Relaxed surfaces of CaGe2Ag6 (P-3m1)

Miller indices refer to the conventional cell with roughly a = 4.5 Å, c = 9.5 Å. A slab's termination, or an adsorbate's site, needn't be the most stable one. Unless it was free, the lattice is the bulk crystal's, which may come from another functional.

A (0001) slab (24 Ag, 4 Ca and 8 Ge atoms), relaxed in r2SCAN+rVV10:
36
Lattice="4.5437 0 0 0 7.8699 0 0 0 33.9486" pbc="T T F"
Ca 0 7.841 7.869
Ge 2.272 6.377 9.113
Ge 0 2.612 9.381
Ag 2.272 1.194 9.606
Ag 0 5.228 9.726
Ag 2.272 3.813 10.668
Ag 0 0.037 10.922
Ag 2.272 6.458 11.759
Ag 0 2.691 12.034
Ag 2.272 1.234 12.467
Ag 0 5.327 12.654
Ag 2.272 3.872 13.618
Ag 0 0.075 13.763
Ag 2.272 6.521 14.728
Ag 0 2.666 14.921
Ge 2.272 1.309 15.136
Ge 0 5.252 15.26
Ca 2.272 3.94 16.97
Ca 0 7.865 16.978
Ge 2.272 6.552 18.688
Ge 0 2.626 18.812
Ag 2.272 1.269 19.028
Ag 0 5.284 19.221
Ag 2.272 3.86 20.186
Ag 0 0.063 20.33
Ag 2.272 6.478 21.295
Ag 0 2.701 21.482
Ag 2.272 1.244 21.915
Ag 0 5.347 22.189
Ag 2.272 3.898 23.026
Ag 0 0.122 23.281
Ag 2.272 6.577 24.222
Ag 0 2.741 24.342
Ge 2.272 1.323 24.568
Ge 0 5.428 24.836
Ca 2.272 3.963 26.079

A (0001) slab (12 Ag, 2 Ca and 4 Ge atoms), relaxed in r2SCAN+rVV10 with the first 9 atoms held:
18
Lattice="4.5437 0 0 -2.2718 3.9349 0 0 0 32.1549" pbc="T T F"
Ag 0 2.623 11.947
Ag 2.272 1.312 12.537
Ag 0 0 13.686
Ag 0 2.623 14.851
Ge 2.272 1.312 15.181
Ca 0 0 16.974
Ge 0 2.623 18.768
Ag 2.272 1.312 19.097
Ag 0 0 20.263
Ca 0 0 7.713
Ge 0 2.623 9.182
Ag 2.272 1.312 9.615
Ag 0 0 10.844
Ag 0 2.623 21.402
Ag 2.272 1.312 21.973
Ag 0 0 23.217
Ag 0 2.623 24.247
Ge 2.272 1.312 24.595

A (01-13) slab (30 Ag, 5 Ca and 10 Ge atoms), relaxed in r2SCAN+rVV10 with the first 11 atoms held:
45
Lattice="4.5437 0 0 -2.2718 15.1303 0 0 0 26.0235" pbc="T T F"
Ge 0 0.925 11.129
Ge 2.272 8.285 12.433
Ag 0 13.009 12.832
Ag 2.272 11.267 12.908
Ag 0 2.765 13.027
Ca 0 6.14 13.012
Ag 0 9.515 12.996
Ag 2.272 1.013 13.116
Ag 2.272 14.401 13.192
Ge 2.272 3.995 13.591
Ge 0 11.356 14.894
Ca 2.269 14.913 7.933
Ge 2.27 1.799 7.973
Ag -0.006 6.833 8.025
Ag 2.266 8.373 8.079
Ag -0.005 9.943 8.23
Ag 2.266 11.614 8.2
Ag 2.271 4.771 8.254
Ag -0.002 2.964 8.399
Ge -0.007 12.83 8.471
Ge 0.001 5.14 9.937
Ag 0 14.944 10.25
Ag 2.275 9.892 10.374
Ag 2.274 6.526 10.451
Ag 0.003 8.211 10.493
Ag 0.003 11.39 10.707
Ag 2.274 13.149 10.671
Ca 2.272 3.14 10.765
Ag -0.003 0.89 15.316
Ca 2.272 9.141 15.258
Ag -0.002 14.262 15.353
Ag -0.003 4.069 15.53
Ag 2.269 2.389 15.65
Ag 2.269 5.754 15.572
Ag 2.271 12.467 15.774
Ge -0.001 7.141 16.086
Ag 0.002 9.317 17.624
Ge 2.279 14.58 17.552
Ag 2.278 0.667 17.824
Ag 0.005 2.338 17.794
Ag 2.273 7.51 17.769
Ag 2.277 3.907 17.945
Ag 0.006 5.447 17.999
Ge 2.274 10.482 18.05
Ca 0.003 12.498 18.09

A (10-12) slab (24 Ag, 4 Ca and 8 Ge atoms), relaxed in r2SCAN+rVV10 with the first 16 atoms held:
36
Lattice="4.5437 0 0 0 12.3089 0 0 0 25.943" pbc="T T F"
Ag 0 2.188 10.639
Ge 0 10.334 10.589
Ag 2.272 4.806 11.11
Ca 0 7.277 11.459
Ag 2.272 9.748 11.808
Ag 0 0.057 12.279
Ge 0 4.221 12.329
Ag 2.272 2.233 12.382
Ge 2.272 7.818 13.614
Ag 0 9.806 13.561
Ag 2.272 11.981 13.664
Ag 0 2.29 14.135
Ca 2.272 4.761 14.484
Ag 0 7.232 14.833
Ag 2.272 9.85 15.304
Ge 2.272 1.705 15.355
Ag 0 2.376 7.595
Ag 2.272 4.912 7.631
Ge 2.272 0.656 7.653
Ag 0 7.137 8.188
Ca 2.272 9.782 8.563
Ag 0 12.136 8.723
Ag 2.272 2.709 9.207
Ge 2.272 6.851 9.31
Ag 0 4.638 9.356
Ag 2.272 0.069 10.495
Ag 0 11.969 15.448
Ge 0 5.188 16.633
Ag 2.272 7.401 16.587
Ag 0 9.329 16.736
Ag 2.272 12.211 17.22
Ca 0 2.257 17.38
Ag 2.272 4.902 17.755
Ag 0 7.126 18.312
Ag 2.272 9.663 18.348
Ge 0 11.382 18.29

A (01-12) slab (24 Ag, 4 Ca and 8 Ge atoms), relaxed in r2SCAN+rVV10 with the first 15 atoms held:
36
Lattice="4.5437 0 0 0 12.3089 0 0 0 26.8485" pbc="T T F"
Ge 2.272 2.218 11.32
Ca 0 0 11.459
Ge 2.272 10.091 11.597
Ag 0 3.31 12.118
Ag 2.272 5.044 12.382
Ag 0 6.766 12.656
Ag 2.272 8.058 13.287
Ag 0 9.78 13.561
Ag 2.272 11.515 13.825
Ge 0 4.734 14.346
Ca 2.272 2.516 14.484
Ge 0 0.298 14.623
Ag 2.272 5.826 15.144
Ag 0 7.56 15.407
Ag 2.272 9.282 15.681
Ag 0 4.771 7.722
Ag 2.272 6.495 7.906
Ge 0 12.089 8.343
Ge 0 7.568 8.441
Ca 2.272 9.925 8.46
Ag 2.272 0.73 9.062
Ag 0 2.376 9.328
Ag 2.272 4.086 9.441
Ag 0 5.501 10.308
Ag 2.272 7.274 10.592
Ag 0 8.982 10.711
Ag 2.272 0.072 16.444
Ag 0 10.657 16.366
Ag 0 1.671 17.074
Ca 0 4.934 17.465
Ge 2.272 7.271 17.472
Ge 2.272 2.832 17.618
Ag 0 8.439 18.092
Ag 2.272 10.086 18.368
Ag 0 11.5 18.973
Ag 2.272 0.727 19.095
